Relaxed structures: Pna21 MgSiN2(120) on P63mc AlN(10-10)

1 cell of MgSiN2(120) on 4 of AlN(10-10), with [001] along [0001]; the film is strained by +0.5% and +0.0% in the plane and +0.0% along its normal. The learned potential PET-MAD placed the film on the substrate, for up to three pairs of terminations. DFT then relaxed up to 6 Å on each side of the interface, with the rest of the substrate held and the rest of the film rigid, and the same atoms of each slab alone.

The interface (56 Al, 28 Mg, 112 N and 28 Si atoms), relaxed in r2SCAN+rVV10:
224
Lattice="0 4.9718 0 -12.4063 0 0 0 0 50.4" pbc="T T F"
N -9.306 3.088 7.018
N -6.205 3.088 7.018
N -3.103 3.088 7.018
N -0.002 3.088 7.018
Al -9.308 4.838 7.214
Al -6.206 4.838 7.214
Al -3.104 4.838 7.214
Al -0.003 4.838 7.214
N -10.858 0.605 7.847
N -7.757 0.605 7.847
N -4.655 0.605 7.847
N -1.553 0.605 7.847
Al -10.856 2.504 7.784
Al -7.755 2.504 7.784
Al -4.653 2.504 7.784
Al -1.552 2.504 7.784
N -10.857 3.065 9.657
N -7.755 3.065 9.657
N -4.654 3.065 9.657
N -1.552 3.065 9.657
Al -10.857 4.949 9.693
Al -7.755 4.949 9.693
Al -4.654 4.949 9.693
Al -1.552 4.949 9.693
N -9.306 0.586 10.543
N -6.205 0.586 10.543
N -3.103 0.586 10.543
N -0.002 0.586 10.543
Al -9.306 2.49 10.54
Al -6.204 2.49 10.54
Al -3.103 2.49 10.54
Al -0.001 2.49 10.54
N -9.305 3.066 12.338
N -6.203 3.066 12.338
N -3.102 3.066 12.338
N 0 3.066 12.338
Al -9.305 4.963 12.338
Al -6.203 4.963 12.338
Al -3.102 4.963 12.338
Al 0 4.963 12.338
N -10.856 0.58 13.233
N -7.754 0.58 13.233
N -4.652 0.58 13.233
N -1.551 0.58 13.233
Al -10.856 2.478 13.233
Al -7.754 2.478 13.233
Al -4.652 2.478 13.233
Al -1.551 2.478 13.233
N -10.856 3.066 15.024
N -7.754 3.066 15.024
N -4.652 3.066 15.024
N -1.551 3.066 15.024
Al -10.856 4.963 15.024
Al -7.754 4.963 15.024
Al -4.652 4.963 15.024
Al -1.551 4.963 15.024
N -9.305 0.58 15.919
N -6.203 0.58 15.919
N -3.102 0.58 15.919
N 0 0.58 15.919
Al -9.305 2.478 15.919
Al -6.203 2.478 15.919
Al -3.102 2.478 15.919
Al 0 2.478 15.919
N -9.305 3.066 17.71
N -6.203 3.066 17.71
N -3.102 3.066 17.71
N 0 3.066 17.71
Al -9.305 4.963 17.71
Al -6.203 4.963 17.71
Al -3.102 4.963 17.71
Al 0 4.963 17.71
N -10.856 0.58 18.605
N -7.754 0.58 18.605
N -4.652 0.58 18.605
N -1.551 0.58 18.605
Al -10.856 2.478 18.605
Al -7.754 2.478 18.605
Al -4.652 2.478 18.605
Al -1.551 2.478 18.605
N -10.846 3.068 20.389
N -7.751 3.065 20.397
N -4.659 3.065 20.4
N -1.553 3.068 20.395
Al -10.853 4.965 20.392
Al -7.747 4.961 20.398
Al -4.653 4.961 20.398
Al -1.556 4.966 20.398
N -12.403 0.585 21.25
N -9.285 0.581 21.287
N -6.2 0.579 21.327
N -3.123 0.581 21.291
Al -12.399 2.477 21.287
Al -9.309 2.477 21.287
Al -6.206 2.479 21.292
Al -3.096 2.477 21.298
Al -0.003 0.004 23.052
N -12.375 3.083 23.064
N -9.31 3.069 23.082
N -6.225 3.061 23.09
N -3.096 3.07 23.082
Al -9.342 4.963 23.072
Al -6.185 4.957 23.11
Al -3.069 4.964 23.089
N -10.863 0.603 23.887
N -1.542 0.607 23.875
N -7.755 0.573 24.048
Al -10.867 2.458 23.981
Al -7.784 2.503 23.974
Al -4.641 2.502 23.979
Al -1.504 2.466 23.968
N -4.64 0.582 24.08
N -4.695 3.205 25.65
Si -7.755 0.017 25.736
N -7.978 3.224 25.742
Mg -10.843 0.046 25.808
Mg -1.553 0.049 25.815
N -1.327 2.946 25.76
Si -4.711 4.904 25.762
N -10.822 2.9 25.921
N -6.247 0.434 26.475
N -9.055 0.745 26.601
Si -12.403 2.487 26.724
Si -9.274 2.473 26.683
Mg -6.233 2.529 26.727
Mg -3.118 2.539 26.697
N -3.374 0.456 26.771
N -12.361 0.761 26.959
N -0.104 3.249 28.278
N -9.172 2.942 28.369
Si -3.267 0.004 28.47
Si -0.158 0.004 28.491
Mg -9.412 0.072 28.534
Mg -6.285 0.062 28.531
N -3.448 3.252 28.612
N -6.293 2.936 28.77
N -1.714 0.447 29.184
N -4.545 0.763 29.366
Mg -10.983 2.552 29.423
Mg -1.693 2.559 29.436
N -11.215 0.459 29.531
Si -7.839 2.494 29.461
Si -4.734 2.492 29.475
N -7.858 0.767 29.685
N -8.062 3.252 31.008
Si -11.16 0.007 31.224
Si -8.065 0.009 31.231
N -4.673 2.932 31.168
Mg -4.903 0.072 31.278
Mg -1.788 0.068 31.258
N -11.365 3.254 31.33
N -1.782 2.931 31.505
N -9.613 0.449 31.941
N -0.039 0.764 32.109
Si -3.333 2.493 32.214
Si -0.236 2.493 32.217
Mg -9.613 2.558 32.187
Mg -6.492 2.558 32.163
N -6.717 0.454 32.273
N -3.344 0.766 32.436
N -3.551 3.252 33.755
N -0.163 2.932 33.916
Si -6.65 0.007 33.972
Si -3.554 0.009 33.979
Mg -9.683 0.068 34.005
Mg -0.393 0.072 34.025
N -6.855 3.254 34.077
N -9.677 2.931 34.252
N -5.103 0.449 34.688
N -7.935 0.764 34.856
Mg -5.103 2.558 34.934
Mg -1.981 2.558 34.91
N -2.207 0.454 35.02
Si -11.228 2.493 34.961
Si -8.131 2.493 34.964
N -11.239 0.766 35.183
N -11.447 3.252 36.503
Si -11.45 0.009 36.726
Si -2.139 0.007 36.719
N -8.058 2.932 36.663
Mg -8.288 0.072 36.773
Mg -5.173 0.068 36.752
N -2.344 3.254 36.824
N -5.167 2.931 36.999
N -0.592 0.449 37.436
N -3.425 0.764 37.603
Si -6.718 2.493 37.709
Si -3.621 2.493 37.712
Mg -9.877 2.558 37.657
Mg -0.592 2.558 37.682
N -10.102 0.454 37.767
N -6.729 0.766 37.931
N -6.919 3.248 39.254
N -3.533 2.948 39.402
Si -10.037 0.018 39.475
Si -6.933 0.009 39.476
Mg -3.751 0.062 39.516
Mg -0.649 0.075 39.521
N -10.237 3.259 39.556
N -0.643 2.944 39.744
N -8.478 0.436 40.194
Mg -8.503 2.54 40.309
Mg -5.311 2.548 40.342
N -11.303 0.773 40.368
Si -11.518 2.49 40.43
N -5.582 0.436 40.501
Si -2.192 2.474 40.45
N -2.223 0.76 40.623
N -2.376 3.248 41.996
N -11.375 2.981 42.149
Si -5.425 0.035 42.219
Si -2.34 0.04 42.241
Mg -8.528 0.009 42.364
Mg -11.668 0.053 42.433
N -8.502 2.953 42.441
N -5.654 3.258 42.354
Si -6.971 2.352 42.801
N -3.927 0.457 42.864
Si -10.022 2.245 42.861
N -6.762 0.756 43.039
Mg -3.892 2.468 43.072
Mg -0.789 2.475 43.079
N -1.046 0.482 43.214
N -10.048 0.74 43.411

The strained slab of Pna21 MgSiN2(120) alone (28 Mg, 56 N and 28 Si atoms), relaxed in r2SCAN+rVV10:
112
Lattice="0 4.9718 0 -12.4063 0 0 0 0 32" pbc="T T F"
N -4.723 3.227 7.051
N -1.316 2.976 7.251
Mg -1.572 0 7.362
N -8.007 3.242 7.42
Mg -10.886 4.955 7.387
N -10.843 2.952 7.598
Si -4.744 4.732 7.607
Si -7.803 4.838 7.664
N -6.269 0.472 8.021
Mg -3.101 2.542 8.024
N -9.123 0.772 8.108
Mg -6.244 2.501 8.098
Si -9.344 2.522 8.239
Si -0.021 2.524 8.221
N -3.384 0.493 8.315
N -12.398 0.762 8.467
N -0.143 3.245 9.839
Si -3.251 0.004 10.032
N -9.191 2.922 9.959
Si -0.174 4.96 10.013
Mg -9.461 0.06 10.116
N -3.47 3.258 10.092
Mg -6.279 0.053 10.152
N -6.297 2.926 10.268
N -1.721 0.458 10.723
N -4.541 0.769 10.902
Mg -11.021 2.549 10.947
Mg -1.718 2.561 10.94
Si -7.844 2.496 10.99
Si -4.737 2.503 10.986
N -11.237 0.464 11.063
N -7.861 0.762 11.213
N -8.054 3.253 12.539
N -4.666 2.933 12.699
Si -11.153 0.008 12.755
Si -8.057 0.009 12.762
Mg -4.896 0.072 12.809
Mg -1.78 0.069 12.788
N -11.358 3.254 12.86
N -1.774 2.932 13.035
N -9.606 0.45 13.472
N -0.032 0.765 13.639
Si -3.325 2.494 13.744
Si -0.228 2.493 13.748
Mg -9.605 2.558 13.717
Mg -6.484 2.559 13.693
N -6.71 0.454 13.803
N -3.336 0.767 13.966
N -3.544 3.253 15.286
N -0.155 2.933 15.446
Si -6.642 0.008 15.502
Si -3.546 0.009 15.509
Mg -9.676 0.069 15.536
Mg -0.385 0.072 15.556
N -6.847 3.254 15.608
N -9.67 2.932 15.782
N -5.095 0.45 16.219
N -7.928 0.765 16.387
Mg -1.974 2.559 16.44
Si -11.221 2.494 16.492
Si -8.124 2.493 16.495
Mg -5.095 2.558 16.465
N -2.199 0.454 16.55
N -11.232 0.767 16.714
N -11.439 3.253 18.033
Si -2.132 0.008 18.249
N -8.051 2.933 18.193
Si -11.442 0.009 18.256
Mg -8.281 0.072 18.303
Mg -5.165 0.069 18.283
N -2.336 3.254 18.355
N -5.159 2.932 18.53
N -0.584 0.45 18.966
N -3.417 0.765 19.134
Si -6.71 2.494 19.239
Si -3.613 2.493 19.242
Mg -9.869 2.559 19.187
Mg -0.584 2.558 19.212
N -10.095 0.454 19.298
N -6.721 0.767 19.461
N -6.911 3.249 20.784
N -3.526 2.949 20.932
Si -10.029 0.019 21.006
Si -6.925 0.01 21.006
Mg -3.744 0.063 21.046
Mg -0.642 0.076 21.051
N -10.23 3.259 21.086
N -0.635 2.945 21.275
N -8.471 0.437 21.725
Mg -8.496 2.54 21.84
N -11.296 0.774 21.898
Mg -5.303 2.549 21.872
N -5.574 0.436 22.031
Si -11.511 2.49 21.961
Si -2.185 2.474 21.981
N -2.215 0.761 22.153
N -2.368 3.249 23.526
Si -5.418 0.035 23.75
N -11.368 2.981 23.679
Si -2.332 0.041 23.771
Mg -8.521 0.01 23.895
N -5.646 3.259 23.884
Mg -11.661 0.053 23.963
N -8.495 2.954 23.971
Si -6.964 2.353 24.332
N -3.92 0.458 24.395
Si -10.015 2.246 24.391
N -6.754 0.757 24.57
Mg -3.884 2.469 24.602
Mg -0.781 2.475 24.609
N -1.039 0.482 24.745
N -10.041 0.741 24.942
